Relaxed point defects in In6MoO12 (R-3)

Each is one defect in a periodic cell, named by the atoms that it adds and removes. Nearby atoms may have rearranged, and its site needn't be the most stable one. Unless it was free, the lattice is the bulk crystal's, which may come from another functional.

Ti in place of one In atom (In23Mo4O48Ti, charge +1), loosely relaxed in r2SCAN:
76
Lattice="-4.754 -8.2342 0 4.754 -8.2342 0 0 -5.4895 11.9346" pbc="T T T"
Mo -4.74 -8.254 0.004
In 0.854 -13.081 0.227
In -2.221 -10.701 0.174
In 1.343 -9.212 0.185
O 1.988 -11.16 0.539
O -1.135 -12.587 0.554
O -0.875 -9.186 0.551
O 3.14 -8.076 1.036
O 0.943 -15.193 1.104
O -4.109 -9.707 1.082
O -0.873 -6.813 1.912
O 1.627 -5.678 1.956
O -0.682 -4.055 1.956
O 1.116 -9.349 2.419
O 0.827 -12.793 2.455
O -2.011 -10.817 2.472
In -1.4 -12.772 2.812
In 2.18 -11.239 2.778
In -0.88 -8.935 2.795
Mo -0.032 -5.511 2.988
In 2.517 -7.919 3.117
In 1.281 -14.692 3.224
In -3.924 -10.294 3.223
O -0.886 -14.666 3.641
O 3.569 -9.846 3.576
O -2.767 -8.373 3.596
O 0.704 -7.013 4.061
O -1.584 -5.454 4.075
O 0.948 -4.205 4.054
O 1.618 -11.276 4.897
O -0.656 -9.621 4.9
O -0.838 -12.483 5.009
O -3.932 -10.047 5.445
O 0.98 -14.759 5.503
O 2.942 -7.952 5.456
Ti -0.916 -14.565 5.816
In 3.294 -10.021 5.823
In -2.552 -8.546 5.793
Mo -0.025 -11.088 5.936
In 0.853 -7.572 6.13
In 2.505 -13.432 6.173
In -3.452 -11.965 6.173
O -2.637 -13.868 6.452
O 3.89 -11.935 6.539
O -1.172 -7.127 6.472
O 1.151 -9.599 6.887
O -1.563 -10.795 7.021
O 0.721 -12.284 7.153
O -0.64 -15.03 7.672
O -0.863 -17.799 7.904
O 1.616 -16.584 7.893
O 0.836 -7.26 8.331
O 2.767 -13.577 8.408
O -3.587 -12.117 8.394
In -1.322 -7.271 8.73
In -2.471 -14.082 8.757
In 3.911 -11.718 8.773
Mo 0.043 -16.513 8.951
In -2.166 -10.752 9.146
In 1.368 -9.208 9.061
In 0.902 -13.004 9.203
O -1.123 -12.663 9.502
O 2.032 -11.126 9.525
O -0.837 -9.192 9.469
O -1.655 -16.203 9.886
O 0.683 -17.877 10.027
O 0.842 -15.12 9.98
O -3.177 -13.881 10.873
O 4.137 -12.209 10.913
O -0.951 -6.788 10.867
O 0.854 -12.775 11.403
O -2 -10.832 11.374
O 1.136 -9.327 11.361
In -1.351 -12.77 11.738
In -0.863 -8.927 11.721
In 2.227 -11.256 11.759

One interstitial Cl atom (ClIn24Mo4O48, charge -1), loosely relaxed in r2SCAN:
77
Lattice="-4.754 -8.2342 0 4.754 -8.2342 0 0 -5.4895 11.9346" pbc="T T T"
In 0.675 -13.053 0.118
In -2.046 -10.787 0.153
In 1.224 -9.238 0.253
O -1.033 -8.99 0.601
O -1.338 -12.848 0.69
O 2.269 -11 0.683
O 3.101 -8.085 0.887
O 0.874 -15.175 1.034
O -4.025 -9.688 0.982
O -1.168 -6.648 1.923
O 1.497 -6.064 1.94
O -0.406 -4.013 1.891
O 0.755 -12.754 2.318
O -1.92 -10.822 2.368
O 1.061 -9.258 2.429
In 2.25 -11.392 2.738
In -0.944 -8.881 2.775
In -1.388 -12.761 2.867
Mo 0.012 -5.563 2.892
In 2.604 -7.961 2.979
In 1.367 -14.658 3.112
In -3.847 -10.365 3.066
O 3.642 -9.902 3.305
O -0.847 -14.677 3.515
O -2.841 -8.401 3.502
O -1.784 -5.039 3.937
O 1.1 -4.222 3.939
O 0.299 -6.803 4.194
O 1.484 -10.996 4.768
O -0.725 -9.489 4.845
O -0.995 -12.337 4.949
O 2.615 -8.137 5.174
O -3.952 -10.086 5.296
O 1.117 -14.893 5.407
In 3.392 -10.124 5.392
In -0.858 -14.521 5.774
In -2.608 -8.609 5.813
Mo -0.03 -10.953 5.897
In 2.563 -13.486 6.078
In -3.381 -12.033 6.061
In 0.806 -7.598 6.151
O 3.887 -11.906 6.413
O -2.726 -14.01 6.482
O -1.22 -7.198 6.506
O 0.706 -12.365 6.905
O -1.747 -10.753 6.883
O 0.707 -9.681 7.044
Cl -1.265 -17.433 7.657
O 1.556 -16.705 8.057
O -0.427 -14.781 8.099
O 2.756 -13.534 8.283
O -3.621 -12.208 8.257
O 0.785 -7.289 8.342
In -2.475 -14.067 8.727
In 3.912 -11.772 8.743
In -1.4 -7.253 8.72
In 0.796 -13.008 9
In -2.312 -10.663 8.992
In 1.237 -9.198 9.162
Mo 0.137 -16.335 9.425
O -1.175 -12.464 9.432
O 1.966 -11.152 9.423
O -0.906 -9.192 9.499
O 0.391 -18.231 9.686
O -1.754 -16.029 9.874
O 1.351 -15.036 9.96
O -3.172 -13.717 10.774
O 4.077 -12.233 10.838
O -0.763 -6.797 10.764
O 0.098 -16.526 11.339
O 0.724 -12.819 11.316
O -2.162 -10.713 11.329
O 1.183 -9.362 11.345
In -1.438 -12.636 11.656
In 2.195 -11.438 11.66
In -0.818 -8.943 11.697
Mo -4.696 -13.78 11.874

One interstitial Cl atom (ClIn24Mo4O48, charge +1), loosely relaxed in r2SCAN:
77
Lattice="-4.754 -8.2342 0 4.754 -8.2342 0 0 -5.4895 11.9346" pbc="T T T"
In -2.233 -10.667 0.176
In 1.362 -9.157 0.197
In 0.844 -12.998 0.274
O -1.16 -12.601 0.519
O 2.017 -11.104 0.498
O -0.839 -9.18 0.54
O 3.138 -8.089 1.043
O 0.617 -1.554 0.992
O 0.872 -15.192 1.125
O -0.925 -6.803 1.909
O 1.608 -5.709 1.896
O -0.628 -4.036 1.926
O 0.877 -12.743 2.444
O -1.986 -10.824 2.426
O 1.148 -9.339 2.425
In 2.311 -11.211 2.613
In -1.405 -12.793 2.698
In -0.852 -8.915 2.73
Mo 0.011 -5.523 2.993
In -3.896 -10.292 3.121
In 2.566 -7.92 3.143
In 1.354 -14.688 3.184
O -0.833 -14.622 3.52
O 3.632 -9.832 3.504
O -2.714 -8.407 3.548
O 0.676 -7.014 4.025
O -1.554 -5.408 4.05
O 0.968 -4.244 4.034
O 1.818 -11.283 4.718
O -0.573 -9.681 4.829
O -0.982 -12.328 4.862
O -3.93 -10.079 5.35
O 1.147 -14.84 5.397
O 2.862 -8.007 5.369
Mo 0.251 -11.178 5.532
In -0.842 -14.438 5.805
In 3.449 -9.942 5.8
In -2.593 -8.541 5.754
In 0.93 -7.543 6.136
In 2.625 -13.549 6.155
In -3.517 -11.993 6.183
O -2.762 -13.875 6.52
O 3.855 -11.912 6.51
O -1.11 -7.221 6.479
O 1.401 -9.672 6.828
O 0.693 -12.444 6.861
O -2.19 -10.47 7.266
Cl -0.52 -10.081 7.404
O 1.499 -16.385 7.845
O -0.829 -17.758 7.937
O -0.651 -14.836 7.947
O 2.698 -13.585 8.358
O 0.813 -7.346 8.371
O -3.714 -12.203 8.476
In 3.82 -11.696 8.731
In -2.54 -14.06 8.799
In -1.351 -7.258 8.773
Mo 0.048 -16.416 8.973
In 0.78 -13.052 9.067
In 1.465 -9.157 9.178
O 1.933 -11.149 9.434
In -2.412 -10.763 9.414
O -1.178 -12.546 9.499
O -1.036 -9.121 9.662
O -1.663 -16.156 9.957
O 0.62 -17.849 10.086
O 0.934 -15.159 10.065
O -0.917 -6.691 10.83
O -3.142 -13.817 10.915
O 4.078 -12.205 10.882
O 0.838 -12.774 11.327
O 1.161 -9.358 11.34
O -2.035 -10.831 11.519
In -1.319 -12.756 11.742
In 2.189 -11.262 11.707
In -0.806 -8.849 11.769
Mo -0.012 -21.902 11.907

One interstitial Cl atom (ClIn24Mo4O48, charge +3), loosely relaxed in r2SCAN:
77
Lattice="-4.754 -8.2342 0 4.754 -8.2342 0 0 -5.4895 11.9346" pbc="T T T"
Mo 4.717 -8.207 0.083
In -2.289 -10.638 0.226
In 1.417 -9.237 0.173
In 0.928 -13.103 0.326
O -1.102 -12.579 0.515
O 1.98 -11.201 0.532
O -0.824 -9.21 0.503
O 0.948 -15.192 1.116
O -4.176 -9.719 1.081
O 3.163 -8.009 1.103
O -0.846 -6.816 1.888
O 1.615 -5.568 1.87
O -0.655 -4.011 1.935
O -2.016 -10.772 2.431
O 1.178 -9.373 2.375
O 0.87 -12.791 2.483
In -1.312 -12.694 2.701
In -0.822 -8.925 2.717
In 2.261 -11.273 2.751
Mo 0.075 -5.5 2.93
In 1.378 -14.71 3.222
In -3.927 -10.319 3.191
In 2.533 -7.992 3.183
O -0.878 -14.635 3.448
O 3.594 -9.876 3.588
O -2.698 -8.392 3.613
O 0.761 -6.885 4.042
O -1.589 -5.435 3.988
O 0.906 -4.188 4.073
O -0.292 -9.469 4.817
O -0.983 -12.162 4.88
O 1.721 -11.371 4.94
O 0.932 -14.297 5.441
O -3.89 -10.022 5.402
O 2.769 -8.031 5.404
In -1.171 -14.263 5.512
In -2.139 -8.978 5.655
In 3.488 -9.918 5.807
Mo 0.21 -11.095 5.933
In 2.802 -13.406 6.029
In 0.81 -7.631 6.117
In -3.382 -11.91 6.186
O -1.241 -7.233 6.46
O -2.839 -13.883 6.63
O 3.955 -11.822 6.568
Cl 1.099 -15.479 6.889
O -1.625 -10.674 6.921
O 1.046 -9.678 6.984
O 0.545 -12.289 7.196
O -0.351 -15.136 7.534
O -0.866 -17.73 7.955
O 1.626 -16.714 8.124
O 2.78 -13.553 8.311
O 0.765 -7.309 8.355
O -3.601 -12.007 8.459
In 3.889 -11.711 8.772
In -1.337 -7.233 8.848
In -2.747 -13.975 8.861
In -2.023 -10.805 9.077
In 1.27 -9.23 9.107
In 0.926 -13.033 9.215
Mo -0.108 -16.637 9.256
O -1.13 -12.767 9.455
O 2.015 -11.126 9.498
O -0.85 -9.191 9.515
O -1.738 -16.101 9.876
O 0.813 -15.157 9.945
O 0.493 -17.955 10.214
O 3.658 -15.029 10.941
O -3.188 -13.952 10.944
O 4.104 -12.298 10.875
O -1.995 -10.869 11.319
O 1.163 -9.303 11.341
O 0.912 -12.807 11.374
In -1.316 -12.792 11.715
In 2.244 -11.229 11.718
In -0.853 -8.929 11.745

One interstitial Cl atom (ClIn24Mo4O48, atomic moments summing to 0.9 μB), loosely relaxed in r2SCAN:
77
Lattice="-4.754 -8.2342 0 4.754 -8.2342 0 0 -5.4895 11.9346" pbc="T T T"
In 0.649 -13.122 0.088
In -2.1 -10.774 0.213
In 1.214 -9.168 0.271
O 2.14 -11.03 0.581
O -1.038 -8.996 0.615
O -1.345 -12.817 0.674
O 3.094 -8.066 0.88
O 0.892 -15.2 1.04
O -4.042 -9.688 1.007
O -1.158 -6.657 1.924
O 1.497 -6.006 1.943
O -0.52 -4.013 1.855
O 0.756 -12.771 2.295
O -1.941 -10.82 2.398
O 1.071 -9.258 2.427
In 2.231 -11.393 2.701
In -0.937 -8.876 2.788
In -1.386 -12.763 2.851
Mo -0.006 -5.546 2.906
In 2.604 -7.952 2.988
In 1.376 -14.652 3.12
In -3.862 -10.336 3.095
O 3.616 -9.91 3.294
O -0.841 -14.673 3.509
O -2.835 -8.392 3.509
O -1.786 -5.05 3.945
O 1.032 -4.2 3.932
O 0.295 -6.814 4.174
O 1.471 -11.018 4.76
O -1.027 -12.326 4.941
O -0.713 -9.478 4.852
O 2.625 -8.137 5.176
O -3.964 -10.07 5.304
O 1.119 -14.888 5.416
In 3.382 -10.136 5.39
In -0.862 -14.514 5.751
In -2.584 -8.601 5.785
Mo -0.029 -10.964 5.891
In 2.566 -13.488 6.083
In -3.387 -12.024 6.058
In 0.821 -7.613 6.141
O 3.889 -11.914 6.418
O -2.728 -14.008 6.477
O -1.188 -7.191 6.526
O 0.682 -12.381 6.913
O -1.762 -10.745 6.882
O 0.696 -9.696 7.047
Cl -1.291 -17.485 7.677
O 1.535 -16.617 7.968
O -0.454 -14.813 8.111
O 2.757 -13.531 8.299
O -3.624 -12.213 8.265
O 0.861 -7.32 8.374
In -2.476 -14.044 8.713
In 3.92 -11.761 8.747
In -1.331 -7.225 8.719
In 0.81 -12.987 9.009
In -2.278 -10.705 8.99
In 1.232 -9.234 9.17
Mo 0.243 -16.302 9.326
O -1.166 -12.496 9.434
O 1.975 -11.165 9.449
O -0.931 -9.179 9.474
O 0.484 -18.171 9.663
O -1.589 -16.138 9.976
O 1.397 -15.046 9.987
O -3.166 -13.767 10.776
O -0.767 -6.804 10.78
O 4.12 -12.19 10.856
O 0.713 -12.797 11.31
O -2.167 -10.741 11.312
O 1.158 -9.335 11.339
O 0.128 -16.513 11.382
In -1.45 -12.648 11.68
In 2.19 -11.422 11.677
In -0.862 -8.964 11.68
Mo -4.69 -13.789 11.88

One interstitial Cl atom (ClIn24Mo4O48, charge +2, atomic moments summing to 0.9 μB), loosely relaxed in r2SCAN:
77
Lattice="-4.754 -8.2342 0 4.754 -8.2342 0 0 -5.4895 11.9346" pbc="T T T"
Mo 4.747 -8.245 0.007
In 1.356 -9.217 0.208
In 0.888 -13.102 0.277
In -2.283 -10.713 0.303
O -1.12 -12.597 0.536
O 1.983 -11.169 0.509
O -0.872 -9.203 0.524
O 3.154 -8.045 1.045
O 0.965 -15.183 1.084
O -4.107 -9.687 1.095
O -0.893 -6.807 1.895
O 1.61 -5.587 1.869
O -0.652 -4.007 1.911
O 1.177 -9.368 2.394
O 0.878 -12.777 2.453
O -1.99 -10.799 2.484
In -1.292 -12.726 2.747
In 2.275 -11.271 2.731
In -0.819 -8.898 2.731
Mo 0.079 -5.489 2.947
In 2.566 -7.973 3.149
In 1.398 -14.701 3.174
In -3.905 -10.282 3.193
O -0.871 -14.642 3.481
O 3.608 -9.869 3.576
O -2.692 -8.388 3.624
O 0.758 -6.919 4.005
O -1.565 -5.415 3.996
O 0.889 -4.185 4.059
O -0.311 -9.48 4.81
O -1 -12.186 4.914
O 1.7 -11.336 4.9
O 0.978 -14.301 5.343
O -3.874 -10.032 5.392
O 2.813 -8.027 5.409
In -1.084 -14.29 5.636
In -2.118 -8.952 5.679
In 3.493 -9.926 5.802
Mo 0.209 -11.092 5.92
In 2.785 -13.457 6.055
In 0.875 -7.639 6.115
In -3.373 -11.903 6.173
O -2.901 -13.885 6.531
O -1.121 -7.221 6.474
O 3.924 -11.827 6.564
Cl 1.077 -15.595 6.789
O -1.63 -10.684 6.937
O 1.039 -9.689 6.98
O 0.588 -12.302 7.161
O -0.932 -17.639 7.94
O -0.679 -14.829 7.98
O 1.609 -16.741 8.063
O 2.764 -13.584 8.316
O -3.628 -12.031 8.42
O 0.854 -7.335 8.389
In -2.644 -13.968 8.767
In 3.869 -11.728 8.772
In -1.313 -7.257 8.781
In -2.129 -10.742 9.086
In 1.266 -9.267 9.118
In 0.846 -13.118 9.164
Mo -0.15 -16.575 9.25
O -1.158 -12.65 9.499
O 1.989 -11.168 9.481
O -0.867 -9.178 9.505
O 0.921 -15.205 9.998
O 0.571 -17.951 10.116
O -1.697 -16.228 10.086
O -3.192 -13.875 10.872
O 4.098 -12.244 10.887
O -0.942 -6.795 10.885
O -2.01 -10.834 11.332
O 0.866 -12.818 11.358
O 1.142 -9.352 11.359
In -1.359 -12.766 11.74
In 2.236 -11.278 11.716
In -0.867 -8.962 11.732

One interstitial Cu atom (CuIn24Mo4O48, charge +1), loosely relaxed in r2SCAN:
77
Lattice="-4.754 -8.2342 0 4.754 -8.2342 0 0 -5.4895 11.9346" pbc="T T T"
Mo -4.726 -8.219 0.006
In 0.86 -13.021 0.206
In -2.206 -10.688 0.232
In 1.368 -9.18 0.237
O -1.145 -12.616 0.508
O 2.009 -11.139 0.498
O -0.839 -9.167 0.578
O 3.127 -8.081 1.042
O 0.893 -15.157 1.074
O -4.084 -9.677 1.074
O -0.979 -6.788 1.927
O 1.592 -5.642 1.901
O -0.631 -4.033 1.88
O 0.87 -12.789 2.397
O -1.997 -10.845 2.45
O 1.147 -9.377 2.448
In -1.33 -12.799 2.707
In 2.272 -11.281 2.689
In -0.848 -8.901 2.775
Mo 0.015 -5.486 2.973
In 1.389 -14.697 3.174
In -3.896 -10.296 3.197
In 2.576 -7.977 3.163
O -0.819 -14.672 3.505
O -2.748 -8.418 3.541
O 3.602 -9.918 3.573
O 0.667 -7.008 3.99
O -1.597 -5.359 4.028
O 0.875 -4.222 4.074
O -1.027 -12.331 4.838
O 1.528 -11.325 4.75
O -0.674 -9.571 4.904
O 1.159 -14.848 5.422
O -3.929 -10.043 5.424
O 2.831 -8.036 5.374
Mo 0.03 -11.101 5.734
In -0.84 -14.436 5.76
In 3.411 -9.958 5.847
In -2.513 -8.566 5.753
In 2.57 -13.482 6.137
In 0.91 -7.521 6.108
In -3.43 -11.956 6.183
O -2.741 -13.891 6.517
O 3.849 -11.897 6.511
O -1.104 -7.169 6.533
O 1.2 -9.682 6.754
O 0.596 -12.418 6.991
O -1.712 -10.776 7.012
O 1.53 -16.578 7.824
O -0.618 -14.969 7.901
Cu -0.216 -9.858 7.926
O -1.016 -17.754 8.009
O 2.716 -13.569 8.363
O -3.69 -12.2 8.405
O 0.905 -7.356 8.386
In 3.852 -11.683 8.747
In -2.488 -14.065 8.774
In -1.25 -7.191 8.781
Mo 0.144 -16.382 8.974
In 0.835 -12.998 9.119
In -2.38 -10.82 9.228
In 1.813 -9.105 9.178
O -1.153 -12.616 9.506
O 1.959 -11.157 9.495
O -1.081 -9.179 9.462
O 0.624 -17.915 10.015
O 1.04 -15.166 10.038
O -1.525 -16.064 10.071
O -3.164 -13.802 10.878
O 4.053 -12.274 10.867
O -0.864 -6.827 10.865
O 1.171 -9.31 11.313
O 0.836 -12.792 11.36
O -2.007 -10.827 11.398
In 2.21 -11.288 11.727
In -0.837 -8.93 11.685
In -1.331 -12.755 11.755

One interstitial Cu atom (CuIn24Mo4O48, charge +3, atomic moments summing to 1.9 μB), loosely relaxed in r2SCAN:
77
Lattice="-4.754 -8.2342 0 4.754 -8.2342 0 0 -5.4895 11.9346" pbc="T T T"
Mo 4.744 -8.231 0.036
In 0.866 -13.024 0.201
In -2.223 -10.678 0.179
In 1.356 -9.21 0.192
O -1.132 -12.613 0.581
O 1.991 -11.14 0.601
O -0.844 -9.182 0.593
O 0.934 -15.175 1.064
O -4.119 -9.715 1.058
O 3.167 -8.068 1.076
O -0.967 -6.798 1.876
O 1.608 -5.675 1.863
O -0.655 -4.001 1.896
O 0.862 -12.794 2.474
O -2.004 -10.82 2.463
O 1.14 -9.328 2.483
Mo 0.004 -5.499 2.648
In -1.32 -12.723 2.825
In 2.172 -11.249 2.847
In -0.854 -8.979 2.832
In 1.306 -14.701 3.183
In -3.88 -10.26 3.185
In 2.569 -7.986 3.193
O -2.725 -8.366 3.546
O -0.91 -14.638 3.554
O 3.628 -9.917 3.553
O 0.613 -6.898 4.043
O 0.939 -4.246 4.044
O -1.538 -5.308 4.05
O -1.046 -12.222 5.001
O 1.647 -11.275 5.031
O -0.559 -9.415 5.025
Cu 0.005 -5.485 5.289
O 1.067 -14.77 5.392
O -3.817 -10.004 5.398
O 2.747 -8.149 5.4
In -0.974 -14.464 5.769
In 3.499 -10.079 5.764
In -2.535 -8.382 5.762
Mo -0.014 -10.981 6.091
In 2.264 -13.272 6.184
In -3.142 -11.779 6.211
In 0.861 -7.866 6.205
O -2.996 -13.9 6.366
O 4.053 -12.114 6.365
O -1.034 -6.899 6.353
O 0.464 -12.482 7.128
O -1.526 -10.651 7.146
O 1.065 -9.826 7.13
O -0.747 -17.904 7.825
O 1.628 -16.411 7.828
O -0.86 -15.091 7.835
O 2.73 -13.499 8.337
O 0.81 -7.35 8.349
O -3.549 -12.092 8.361
In 3.945 -11.698 8.74
In -2.592 -14.045 8.759
In -1.364 -7.203 8.753
Mo -0.002 -16.473 8.927
In 0.871 -13.016 9.233
In 1.313 -9.211 9.232
In -2.199 -10.717 9.251
O -1.155 -12.651 9.504
O 2.031 -11.143 9.493
O -0.877 -9.139 9.508
O 0.738 -17.871 9.989
O -1.583 -16.418 9.977
O 0.846 -15.134 9.983
O 3.728 -14.971 10.865
O -3.15 -14.004 10.879
O 4.179 -12.242 10.854
O 0.87 -12.768 11.424
O -1.97 -10.832 11.439
O 1.117 -9.348 11.425
In -1.387 -12.827 11.672
In 2.29 -11.254 11.66
In -0.892 -8.845 11.682

One interstitial Cu atom (CuIn24Mo4O48, charge +2, atomic moments summing to 1 μB), loosely relaxed in r2SCAN:
77
Lattice="-4.754 -8.2342 0 4.754 -8.2342 0 0 -5.4895 11.9346" pbc="T T T"
Mo 4.745 -8.234 0.023
In 0.85 -13.026 0.202
In -2.222 -10.692 0.179
In 1.352 -9.221 0.214
O -1.158 -12.614 0.55
O 2.006 -11.151 0.61
O -0.848 -9.193 0.581
O 0.939 -15.163 1.055
O -4.103 -9.689 1.058
O 3.16 -8.068 1.073
O -0.901 -6.821 1.859
O 1.606 -5.668 1.898
O -0.576 -3.984 1.855
O 0.775 -12.764 2.437
O -2.012 -10.815 2.455
O 1.136 -9.359 2.488
Mo -0.031 -5.487 2.709
In -1.372 -12.74 2.809
In -0.857 -8.97 2.828
In 2.187 -11.318 2.868
In 1.295 -14.675 3.167
In -3.886 -10.27 3.187
In 2.539 -7.984 3.199
O 3.619 -9.93 3.549
O -2.736 -8.36 3.534
O -0.912 -14.648 3.563
O -1.699 -5.231 3.884
O 0.602 -6.903 4.074
O 0.912 -4.242 4.075
O -1.031 -12.19 4.965
O 1.643 -11.247 5.039
O -0.575 -9.41 5.02
Cu -0.016 -5.48 5.33
O 1.083 -14.786 5.398
O -3.81 -10.013 5.406
O 2.77 -8.147 5.413
In -0.928 -14.46 5.78
In 3.506 -10.075 5.766
In -2.523 -8.39 5.754
In 2.274 -13.262 6.14
Mo -0.024 -10.972 6.07
In -3.152 -11.815 6.206
In 0.885 -7.812 6.206
O 4.031 -12.092 6.388
O -1.043 -6.904 6.369
O -2.818 -13.887 6.489
O 0.477 -12.489 7.104
O -1.53 -10.681 7.145
O 1.036 -9.794 7.122
O -0.763 -17.896 7.841
O 1.647 -16.466 7.839
O -0.774 -15.1 7.868
O 2.726 -13.511 8.33
O -3.569 -12.074 8.377
O 0.822 -7.341 8.361
In -2.572 -14.031 8.742
In 3.929 -11.7 8.739
In -1.358 -7.21 8.736
Mo 0.012 -16.48 8.934
In 0.871 -13.034 9.218
In -2.209 -10.711 9.244
In 1.321 -9.214 9.221
O -1.147 -12.646 9.502
O 2.017 -11.153 9.499
O -0.874 -9.143 9.502
O 0.736 -17.886 10.011
O -1.582 -16.409 9.98
O 0.885 -15.151 10.002
O -3.152 -13.971 10.866
O 4.156 -12.245 10.859
O -0.995 -6.747 10.858
O 0.862 -12.787 11.417
O -1.974 -10.834 11.435
O 1.114 -9.345 11.408
In -1.384 -12.823 11.679
In 2.258 -11.268 11.689
In -0.893 -8.862 11.677

One interstitial F atom (FIn24Mo4O48, charge -1), loosely relaxed in r2SCAN:
77
Lattice="-4.754 -8.2342 0 4.754 -8.2342 0 0 -5.4895 11.9346" pbc="T T T"
Mo -0.001 -16.468 0.019
In 0.849 -13.032 0.18
In -2.202 -10.686 0.176
In 1.351 -9.219 0.179
O -1.155 -12.617 0.538
O 2.001 -11.158 0.541
O -0.845 -9.156 0.542
O 0.883 -15.134 1.062
O -4.037 -9.666 1.059
O 3.158 -8.143 1.062
O -0.991 -6.754 1.896
O 1.606 -5.725 1.903
O -0.593 -3.982 1.904
O 0.859 -12.779 2.404
O -1.988 -10.822 2.404
O 1.13 -9.337 2.407
In -1.361 -12.768 2.765
In 2.228 -11.26 2.766
In -0.871 -8.911 2.764
Mo -0.003 -5.491 3.002
In 1.373 -14.686 3.159
In -3.901 -10.321 3.155
In 2.519 -7.927 3.155
O -0.828 -14.675 3.512
O 3.614 -9.841 3.508
O -2.787 -8.413 3.508
O 0.583 -7.014 3.989
O -1.615 -5.236 3.986
O 1.027 -4.224 3.988
O -0.839 -12.31 4.833
O 1.574 -11.045 4.834
O -0.73 -9.589 4.834
O 1.224 -14.851 5.394
O -3.96 -10.108 5.39
O 2.737 -7.985 5.392
In -0.746 -14.367 5.758
In 3.309 -9.93 5.756
In -2.562 -8.639 5.754
Mo 0 -10.979 5.909
F -0.002 -5.486 6.005
In 2.627 -13.473 6.213
In -3.477 -12.01 6.214
In 0.847 -7.451 6.214
O -2.472 -13.833 6.672
O 3.704 -11.691 6.672
O -1.236 -7.411 6.668
O 0.712 -12.437 6.966
O -1.615 -10.871 6.968
O 0.902 -9.638 6.968
O -1.163 -17.546 7.916
O 1.513 -16.935 7.91
O -0.351 -14.924 7.916
O 2.799 -13.577 8.417
O -3.647 -12.107 8.418
O 0.851 -7.258 8.413
In -2.496 -14.029 8.823
In 3.887 -11.622 8.821
In -1.387 -7.295 8.818
Mo 0.002 -16.471 8.918
In 0.867 -13.066 9.086
In -2.24 -10.688 9.085
In 1.378 -9.183 9.085
O -1.113 -12.595 9.481
O 1.958 -11.134 9.484
O -0.847 -9.206 9.485
O 0.494 -18.041 10.011
O -1.611 -16.107 10.01
O 1.112 -15.255 10.013
O -3.148 -13.778 10.892
O 4.002 -12.304 10.895
O -0.847 -6.85 10.889
O 0.858 -12.808 11.344
O -2.01 -10.807 11.345
O 1.154 -9.326 11.346
In -1.33 -12.733 11.716
In 2.181 -11.253 11.719
In -0.853 -8.951 11.718

One interstitial F atom (FIn24Mo4O48, charge +1), loosely relaxed in r2SCAN:
77
Lattice="-4.754 -8.2342 0 4.754 -8.2342 0 0 -5.4895 11.9346" pbc="T T T"
In 0.892 -12.973 0.212
In -2.23 -10.651 0.21
In 1.353 -9.166 0.229
O -1.132 -12.598 0.494
O -0.855 -9.132 0.535
O 1.989 -11.093 0.584
O 3.131 -8.023 1.04
O 0.903 -15.113 1.057
O -4.082 -9.622 1.055
O 1.574 -5.585 1.886
O -0.668 -4 1.878
O -1.02 -6.765 1.955
O 0.84 -12.753 2.418
O -2.027 -10.824 2.398
O 1.108 -9.306 2.479
In -1.336 -12.801 2.645
In -0.891 -8.885 2.718
In 2.212 -11.256 2.851
Mo 0.009 -5.421 2.954
In 1.411 -14.678 3.168
In -3.893 -10.238 3.167
In 2.549 -7.93 3.176
O -0.807 -14.66 3.516
O 3.626 -9.825 3.504
O -2.707 -8.405 3.616
O 0.714 -6.804 4.038
O -1.689 -5.253 4.006
O 0.731 -4.095 4.048
O -0.56 -11.465 4.519
O -1.506 -12.436 4.938
O 1.719 -10.987 5.017
F -0.404 -9.074 4.967
O -3.886 -9.999 5.42
O 2.752 -8.041 5.417
O 1.135 -14.78 5.452
In -0.877 -14.476 5.791
In 3.485 -9.957 5.766
In -2.587 -8.458 5.859
In 2.63 -13.442 6.12
In -3.394 -11.925 6.134
Mo 0.187 -10.918 6.208
In 0.864 -7.448 6.161
O 3.934 -11.895 6.541
O -1.136 -7.09 6.549
O -2.779 -13.877 6.573
O -1.519 -10.583 6.864
O 0.592 -12.452 7.02
O 1.046 -9.589 7.085
O -0.9 -17.712 7.887
O -0.608 -14.961 7.918
O 1.655 -16.649 7.965
O 2.734 -13.51 8.375
O -3.566 -11.965 8.351
O 0.863 -7.248 8.421
In 3.903 -11.622 8.737
In -2.539 -13.934 8.767
In -1.36 -7.215 8.782
Mo -0.013 -16.436 8.99
In -2.229 -10.591 9.145
In 0.876 -13.049 9.217
In 1.36 -9.117 9.238
O -1.114 -12.536 9.454
O 1.981 -11.09 9.471
O -0.822 -9.141 9.498
O 0.634 -17.894 10.042
O -1.588 -16.254 10.037
O 0.97 -15.137 10.037
O 4.071 -12.255 10.825
O -3.141 -13.798 10.867
O -0.904 -6.776 10.877
O 0.836 -12.743 11.402
O -1.986 -10.76 11.37
O 1.138 -9.297 11.404
In -1.358 -12.695 11.735
In 2.218 -11.231 11.693
In -0.871 -8.864 11.742
Mo -0.003 -21.901 11.931
